Relaxed point defects in Cd7ZnTe8 (F-43m)

Each is one defect in a periodic cell, named by the atoms that it adds and removes. Nearby atoms may have rearranged, and its site needn't be the most stable one. Unless it was free, the lattice is the bulk crystal's, which may come from another functional.

Ag in place of one Zn atom (AgCd28Te32Zn3, charge -1), relaxed in r2SCAN+rVV10:
64
Lattice="0 12.9239 0 -12.9239 0 0 0 0 12.9239" pbc="T T T"
Cd -9.681 3.237 0.003
Zn -0.005 6.457 0.003
Cd -3.231 9.689 0.008
Te -8.016 1.526 1.526
Te -11.388 4.904 1.528
Te -1.535 8.011 1.532
Te -4.906 11.389 1.531
Te -1.616 1.618 1.615
Te -4.842 4.842 1.618
Te -8.08 8.082 1.618
Te -11.305 11.307 1.615
Cd -9.684 0.02 3.234
Cd -12.898 3.236 3.233
Cd -6.503 3.22 3.212
Cd -9.689 6.412 3.214
Cd -3.218 6.509 3.222
Cd -6.404 9.702 3.217
Cd -0.005 9.686 3.227
Cd -3.23 12.913 3.232
Te -4.844 1.618 4.844
Te -1.619 4.84 4.844
Te -8.062 4.851 4.848
Te -11.3 8.072 4.841
Te -8.077 11.301 4.841
Te -11.397 1.522 4.915
Te -4.856 8.065 4.854
Te -1.528 11.387 4.903
Cd -9.697 3.228 6.4
Cd -3.219 9.703 6.401
Cd -6.46 0.002 6.46
Cd -3.215 3.221 6.507
Cd -12.922 6.464 6.46
Ag -6.451 6.468 6.46
Cd -9.694 9.698 6.497
Zn -12.921 12.912 6.462
Te -1.526 1.525 8.015
Te -11.385 11.387 8.014
Te -8.078 1.628 8.076
Te -11.297 4.845 8.077
Te -4.848 4.85 8.07
Te -8.071 8.069 8.069
Te -1.621 8.081 8.078
Te -4.841 11.302 8.077
Cd -3.235 0.021 9.686
Cd -6.407 3.227 9.7
Cd -0.005 3.239 9.679
Cd -3.218 6.419 9.694
Cd -9.701 6.519 9.699
Cd -12.902 9.691 9.682
Cd -6.504 9.703 9.691
Cd -9.681 12.917 9.678
Te -11.308 1.613 11.307
Te -8.079 4.847 11.299
Te -4.845 8.078 11.301
Te -1.616 11.307 11.306
Te -4.917 1.524 11.397
Te -1.53 4.906 11.386
Te -11.403 8.008 11.398
Te -8.016 11.389 11.385
Cd -12.922 0.001 12.922
Cd -3.233 3.237 12.897
Cd -6.458 6.464 12.922
Cd -9.687 9.688 12.897
Zn -6.463 12.914 12.922

Ag in place of one Zn atom (AgCd56Te64Zn7, atomic moments summing to 0.7 μB), relaxed in r2SCAN+rVV10:
128
Lattice="-12.9239 0 12.9239 0 12.9239 12.9239 -12.9239 12.9239 0" pbc="T T T"
Te -1.615 1.624 1.616
Te -4.845 4.85 1.611
Te -8.075 8.08 1.614
Te -11.305 11.312 1.616
Te -4.845 1.615 4.844
Te -1.612 4.848 4.844
Te -11.309 8.079 4.849
Te -8.076 11.314 4.847
Te -8.008 4.915 4.916
Te -4.911 8.012 4.912
Te -14.455 11.397 4.911
Te -11.398 14.452 4.912
Zn -6.462 6.466 6.462
Cd -9.692 9.696 6.481
Zn -12.925 12.924 6.474
Cd -16.151 16.153 6.477
Te -4.916 4.915 8.007
Te -8.011 8.012 8.013
Te -11.378 11.378 8.013
Te -14.475 14.474 8.014
Te -8.076 1.616 8.077
Te -11.31 4.85 8.078
Te -14.553 8.087 8.08
Te -1.613 8.079 8.075
Te -17.765 11.302 8.078
Te -4.847 11.314 8.076
Te -8.085 14.554 8.087
Te -11.299 17.767 8.079
Cd -9.696 6.48 9.698
Cd -12.91 9.684 9.687
Cd -6.479 9.696 9.694
Cd -16.157 12.931 9.687
Cd -9.687 12.905 9.689
Cd -19.365 16.151 9.697
Cd -12.936 16.153 9.688
Cd -16.154 19.367 9.691
Te -11.303 1.622 11.305
Te -8.076 4.849 11.311
Te -17.766 8.084 11.292
Te -4.846 8.079 11.31
Te -14.54 11.308 11.305
Te -1.616 11.31 11.308
Te -11.307 14.542 11.307
Te -8.082 17.77 11.299
Te -14.453 4.916 11.391
Te -11.377 8.019 11.376
Te -20.935 11.391 11.387
Te -8.014 11.377 11.378
Te -17.831 14.469 11.373
Te -4.912 14.453 11.4
Te -14.474 17.835 11.377
Te -11.395 20.937 11.396
Cd -12.921 0.004 12.923
Zn -12.924 6.472 12.921
Cd -16.159 9.684 12.932
Cd -9.688 9.684 12.91
Zn -19.375 12.919 12.919
Cd -12.924 12.916 12.921
Zn -6.475 12.925 12.926
Cd -22.614 16.155 12.946
Cd -16.16 16.151 12.91
Cd -9.688 16.155 12.937
Cd -19.386 19.385 12.942
Zn -12.929 19.371 12.93
Cd -16.156 22.618 12.942
Te -11.393 4.916 14.449
Te -14.474 8.016 14.468
Te -8.082 8.086 14.549
Te -11.308 11.309 14.538
Te -17.833 11.376 14.469
Te -4.912 11.399 14.454
Te -20.935 14.451 14.45
Te -14.539 14.541 14.539
Te -8.015 14.475 14.474
Te -11.377 17.836 14.476
Te -14.461 20.939 14.464
Te -17.767 17.765 14.551
Cd -16.15 6.48 16.15
Cd -19.432 16.136 16.147
Cd -22.618 19.333 16.142
Cd -19.337 22.628 16.142
Cd -19.363 9.696 16.154
Cd -12.935 9.684 16.154
Cd -22.614 12.947 16.157
Cd -16.157 12.903 16.158
Cd -9.688 12.933 16.155
Cd -25.819 16.157 16.152
Cd -12.909 16.151 16.162
Cd -6.476 16.154 16.151
Cd -16.149 19.419 16.156
Cd -9.69 19.367 16.155
Cd -12.938 22.619 16.158
Cd -16.151 25.83 16.151
Te -11.298 8.081 17.758
Te -8.08 11.303 17.762
Te -14.468 11.375 17.833
Te -17.762 14.549 17.766
Te -11.372 14.47 17.833
Te -20.988 17.786 17.781
Te -14.549 17.765 17.773
Te -17.793 20.997 17.791
Cd -22.625 16.139 19.334
Cd -16.146 22.625 19.335
Cd -16.153 9.695 19.365
Cd -19.387 12.941 19.389
Zn -12.92 12.919 19.375
Cd -16.144 16.135 19.441
Cd -9.695 16.152 19.368
Cd -25.83 19.385 19.381
Ag -19.38 19.38 19.39
Cd -12.94 19.386 19.391
Cd -22.625 22.624 19.418
Cd -19.385 25.831 19.384
Te -11.389 11.392 20.935
Te -14.449 14.45 20.938
Te -17.784 17.784 20.992
Te -20.985 20.997 20.979
Cd -16.156 12.946 22.618
Cd -19.335 16.14 22.632
Cd -12.944 16.156 22.618
Cd -16.145 19.336 22.621
Cd -22.624 19.426 22.623
Cd -25.828 22.618 22.614
Cd -19.426 22.623 22.617
Cd -22.615 25.827 22.616
Cd -16.151 16.157 25.822
Cd -19.381 19.387 25.831
Cd -22.612 22.618 25.829

Ge in place of one Te atom (Cd28GeTe31Zn4, atomic moments summing to 1.1 μB), loosely relaxed in r2SCAN+rVV10:
64
Lattice="0 12.9239 0 -12.9239 0 0 0 0 12.9239" pbc="T T T"
Zn -6.468 0.029 0.025
Cd -9.689 3.233 0.006
Zn -12.893 6.455 0.024
Cd -3.225 9.697 0.008
Te -1.535 8.008 1.54
Te -4.915 11.387 1.54
Te -8.014 1.586 1.588
Te -1.616 1.622 1.618
Te -4.858 4.845 1.631
Te -11.336 4.909 1.587
Te -8.078 8.065 1.632
Te -11.301 11.307 1.618
Cd -9.701 0.039 3.244
Cd -3.241 0.004 3.225
Cd -12.883 3.223 3.244
Cd -3.219 6.488 3.223
Cd -12.919 9.683 3.225
Cd -6.436 9.705 3.223
Cd -6.548 3.35 3.312
Cd -9.574 6.376 3.311
Te -4.882 1.646 4.846
Te -1.613 4.845 4.843
Te -11.277 8.041 4.845
Te -8.078 11.311 4.843
Te -11.402 1.521 4.941
Te -4.88 8.043 4.895
Te -1.549 11.375 4.903
Ge -8.005 4.92 5.012
Cd -9.613 3.31 6.249
Zn -6.488 6.436 6.276
Cd -3.216 9.707 6.443
Cd -6.481 0.022 6.476
Cd -3.23 3.238 6.478
Cd -12.902 6.442 6.475
Cd -9.684 9.692 6.478
Zn -0.013 12.908 6.469
Te -1.556 1.545 8.011
Te -8.122 1.65 8.048
Te -11.273 4.801 8.047
Te -4.946 4.931 7.961
Te -7.992 7.978 7.962
Te -11.377 11.366 8.012
Te -1.61 8.074 8.075
Te -4.849 11.313 8.075
Cd -3.237 0.029 9.696
Cd -6.449 3.235 9.655
Cd -0.009 3.242 9.679
Cd -3.235 6.436 9.669
Cd -9.688 6.474 9.654
Cd -12.894 9.686 9.696
Cd -6.487 9.688 9.67
Cd -9.681 12.913 9.679
Te -11.311 1.612 11.305
Te -8.076 4.847 11.299
Te -4.845 8.078 11.296
Te -1.615 11.308 11.304
Te -4.937 1.552 11.376
Te -1.543 4.919 11.386
Te -11.37 7.986 11.375
Te -8.004 11.38 11.387
Cd -12.92 0.003 12.921
Cd -3.233 3.229 12.9
Cd -6.457 6.466 12.916
Cd -9.694 9.689 12.899

Tl in place of one Cd atom (Cd27Te32TlZn4, charge +1), loosely relaxed in r2SCAN+rVV10:
64
Lattice="0 12.9239 0 -12.9239 0 0 0 0 12.9239" pbc="T T T"
Cd -9.655 3.269 0.048
Zn -0.01 6.443 0.002
Zn -6.48 12.914 0.001
Cd -3.249 9.674 0.058
Te -8.013 1.542 1.547
Te -11.381 4.911 1.547
Te -1.551 7.993 1.547
Te -4.93 11.374 1.547
Te -1.639 1.622 1.634
Te -4.843 4.842 1.614
Te -8.082 8.08 1.613
Te -11.301 11.284 1.635
Cd -6.478 3.235 3.225
Cd -9.689 6.447 3.226
Cd -3.241 6.483 3.238
Cd -6.443 9.685 3.234
Cd -0.06 9.669 3.249
Cd -3.254 12.865 3.25
Cd -9.679 0.054 3.251
Cd -12.872 3.245 3.25
Te -4.843 1.616 4.841
Te -1.617 4.842 4.841
Te -11.309 8.081 4.841
Te -8.082 11.308 4.84
Te -11.393 1.531 4.93
Te -8.013 4.911 4.909
Te -4.931 7.995 4.925
Te -1.555 11.368 4.924
Cd -9.69 3.234 6.428
Cd -3.243 9.682 6.44
Cd -6.458 0 6.455
Cd -3.23 3.238 6.474
Zn -6.474 6.452 6.465
Cd 0 6.465 6.456
Cd -9.686 9.694 6.474
Zn -0.012 12.912 6.469
Te -1.551 1.542 8.006
Te -4.914 4.915 8.006
Te -8.011 8.01 8.008
Te -11.381 11.374 8.006
Te -8.077 1.623 8.073
Te -11.302 4.846 8.075
Te -1.616 8.081 8.08
Te -4.843 11.308 8.08
Cd -3.255 0.055 9.675
Cd -6.431 3.235 9.684
Cd -0.054 3.264 9.653
Cd -3.231 6.448 9.684
Cd -9.69 6.493 9.686
Cd -12.869 9.67 9.674
Cd -6.476 9.693 9.684
Cd -9.659 12.872 9.653
Te -11.267 1.657 11.264
Te -8.074 4.849 11.297
Te -4.842 8.082 11.307
Te -1.637 11.286 11.297
Te -4.935 1.532 11.388
Te -1.553 4.91 11.375
Te -11.393 7.989 11.389
Te -8.015 11.372 11.374
Tl -12.899 0.023 12.899
Cd -3.256 3.246 12.867
Cd -6.456 6.467 12.92
Cd -9.678 9.668 12.866

Tl in place of one Cd atom (Cd27Te32TlZn4, charge -1), relaxed in r2SCAN+rVV10:
64
Lattice="0 12.9239 0 -12.9239 0 0 0 0 12.9239" pbc="T T T"
Cd -3.261 3.175 0.013
Cd -6.547 6.448 0.014
Cd -3.265 9.674 0.021
Zn -6.505 12.908 0.022
Cd -0.101 12.906 0.039
Te -10.762 5.551 0.911
Te -4.895 11.414 1.539
Te -8.059 1.504 1.595
Te -4.881 4.845 1.618
Te -1.599 7.989 1.567
Te -11.329 11.298 1.615
Te -1.625 1.642 1.652
Te -8.024 8.165 1.669
Tl -12.404 3.569 2.892
Cd -3.212 0.018 3.231
Cd -6.505 3.231 3.23
Cd -0.038 9.687 3.22
Cd -6.376 9.751 3.233
Cd -3.261 6.449 3.289
Cd -9.663 6.493 3.301
Cd -9.747 12.908 3.313
Te -1.625 4.808 4.82
Te -4.874 1.607 4.855
Te -4.965 7.995 4.933
Te -11.373 8.053 4.88
Te -8.077 11.271 4.863
Te -1.57 11.364 4.925
Te -11.406 1.455 5.007
Te -8.058 4.866 4.958
Cd -3.214 3.232 6.445
Cd -3.267 9.685 6.422
Cd -9.747 3.15 6.478
Zn -6.505 6.441 6.478
Cd -0.098 6.421 6.479
Cd -9.71 9.661 6.477
Cd -6.49 12.92 6.465
Zn -0.011 12.886 6.499
Te -1.571 1.536 8.021
Te -4.896 4.925 7.973
Te -8.042 7.984 8.033
Te -11.354 11.375 8.011
Te -8.076 1.6 8.114
Te -11.329 4.847 8.089
Te -1.674 8.086 8.085
Te -4.864 11.304 8.081
Cd -6.375 3.229 9.634
Cd -0.047 9.776 9.611
Cd -3.267 0.039 9.701
Cd -0.037 3.239 9.698
Cd -3.262 6.444 9.711
Cd -9.735 6.481 9.749
Cd -6.5 9.695 9.691
Cd -9.708 12.909 9.723
Te -8.024 4.792 11.222
Te -11.372 1.579 11.333
Te -11.479 8.125 11.261
Te -4.898 8.059 11.326
Te -1.677 11.299 11.3
Te -4.965 1.529 11.391
Te -1.598 4.894 11.395
Te -8.041 11.354 11.401
Cd -9.665 3.161 12.892
Zn -0.058 6.524 12.861
Cd -9.735 9.639 12.904

Tl in place of one Cd atom (Cd55Te64TlZn8, atomic moments summing to 0.7 μB), relaxed in r2SCAN+rVV10:
128
Lattice="-12.9239 0 12.9239 0 12.9239 12.9239 -12.9239 12.9239 0" pbc="T T T"
Cd -6.464 6.462 -0.001
Te -1.696 1.553 1.545
Te -4.844 4.849 1.614
Te -8.08 8.08 1.616
Te -11.31 11.313 1.617
Te -4.84 1.618 4.845
Te -11.305 8.081 4.846
Te -8.058 11.288 4.85
Te -8.005 4.915 4.915
Te -1.698 4.918 4.909
Te -4.932 8.02 4.923
Te -14.468 11.376 4.922
Te -11.28 14.327 5.055
Cd -6.462 0.001 6.461
Cd -12.922 6.462 6.463
Zn -6.464 6.459 6.467
Cd 0.002 6.479 6.48
Cd -9.687 9.684 6.482
Zn -12.934 12.864 6.525
Cd -6.458 12.921 6.463
Cd -16.17 16.145 6.502
Te -4.924 4.918 8.018
Te -8.005 8.009 8.013
Te -11.365 11.342 8.043
Te -14.471 14.468 8.012
Te -8.078 1.617 8.079
Te -11.307 4.849 8.079
Te -14.545 8.08 8.076
Te -1.617 8.093 8.092
Te -17.769 11.31 8.076
Te -4.84 11.309 8.077
Te -8.059 14.538 8.1
Te -11.31 17.769 8.073
Cd -9.691 6.481 9.689
Cd -12.919 9.689 9.696
Cd -6.474 9.691 9.693
Cd -16.161 12.944 9.697
Cd -9.687 12.9 9.7
Cd -19.356 16.147 9.686
Cd -12.939 16.152 9.691
Cd -16.152 19.363 9.692
Te -11.307 1.622 11.312
Te -8.052 4.853 11.281
Te -11.369 8.039 11.347
Te -17.771 8.081 11.305
Te -4.839 8.079 11.307
Te -14.545 11.311 11.307
Te -1.616 11.295 11.294
Te -11.305 14.54 11.305
Te -8.079 17.772 11.307
Te -14.47 4.925 11.375
Te -20.935 11.382 11.379
Te -8.002 11.375 11.38
Te -17.841 14.475 11.384
Te -4.932 14.463 11.366
Te -14.468 17.838 11.376
Te -11.371 20.931 11.379
Zn -12.933 6.515 12.873
Cd -6.458 6.463 12.922
Cd -16.16 9.698 12.941
Cd -9.691 9.695 12.902
Zn -19.394 12.932 12.928
Cd -12.923 12.922 12.923
Zn -6.465 12.922 12.93
Cd -22.585 16.16 12.904
Cd -16.153 16.155 12.905
Cd -9.691 16.153 12.942
Zn -12.925 19.386 12.925
Cd -16.152 22.616 12.943
Cd -12.921 25.828 12.905
Te -11.28 5.047 14.335
Te -14.474 8.013 14.464
Te -8.053 8.106 14.535
Te -11.307 11.307 14.537
Te -17.844 11.385 14.469
Te -4.923 11.368 14.468
Te -20.946 14.48 14.473
Te -14.54 14.541 14.539
Te -8.008 14.474 14.474
Te -17.771 17.771 14.539
Te -11.377 17.84 14.47
Te -14.47 20.936 14.475
Cd -16.182 6.512 16.143
Cd -19.36 9.688 16.146
Cd -22.586 19.4 16.148
Cd -12.939 9.688 16.151
Cd -22.588 12.91 16.153
Cd -16.153 12.904 16.154
Cd -9.692 12.94 16.154
Tl -25.744 16.154 16.159
Cd -19.405 16.155 16.153
Cd -12.903 16.154 16.154
Cd -6.474 16.155 16.155
Cd -16.153 19.401 16.153
Cd -9.69 19.364 16.155
Cd -19.357 22.622 16.163
Cd -12.939 22.618 16.157
Cd -16.17 25.805 16.166
Te -11.308 8.073 17.764
Te -8.077 11.309 17.77
Te -14.468 11.376 17.837
Te -17.771 14.542 17.767
Te -11.374 14.473 17.837
Te -20.943 17.838 17.833
Te -14.538 17.772 17.77
Te -17.841 20.926 17.836
Cd -16.152 9.691 19.363
Zn -12.924 12.927 19.384
Cd -22.59 16.155 19.395
Cd -16.153 16.154 19.402
Cd -9.691 16.155 19.366
Zn -19.394 19.384 19.381
Cd -22.619 22.615 19.398
Cd -16.16 22.611 19.363
Te -11.375 11.38 20.929
Te -14.47 14.476 20.936
Te -17.843 17.841 20.925
Te -20.938 20.934 20.931
Cd -16.152 12.942 22.617
Cd -19.36 16.163 22.621
Cd -12.938 16.157 22.62
Cd -22.618 19.401 22.615
Cd -16.16 19.366 22.61
Cd -25.816 22.615 22.617
Cd -19.407 22.618 22.615
Cd -22.619 25.831 22.616
Cd -16.18 16.167 25.796
Cd -22.617 22.617 25.829
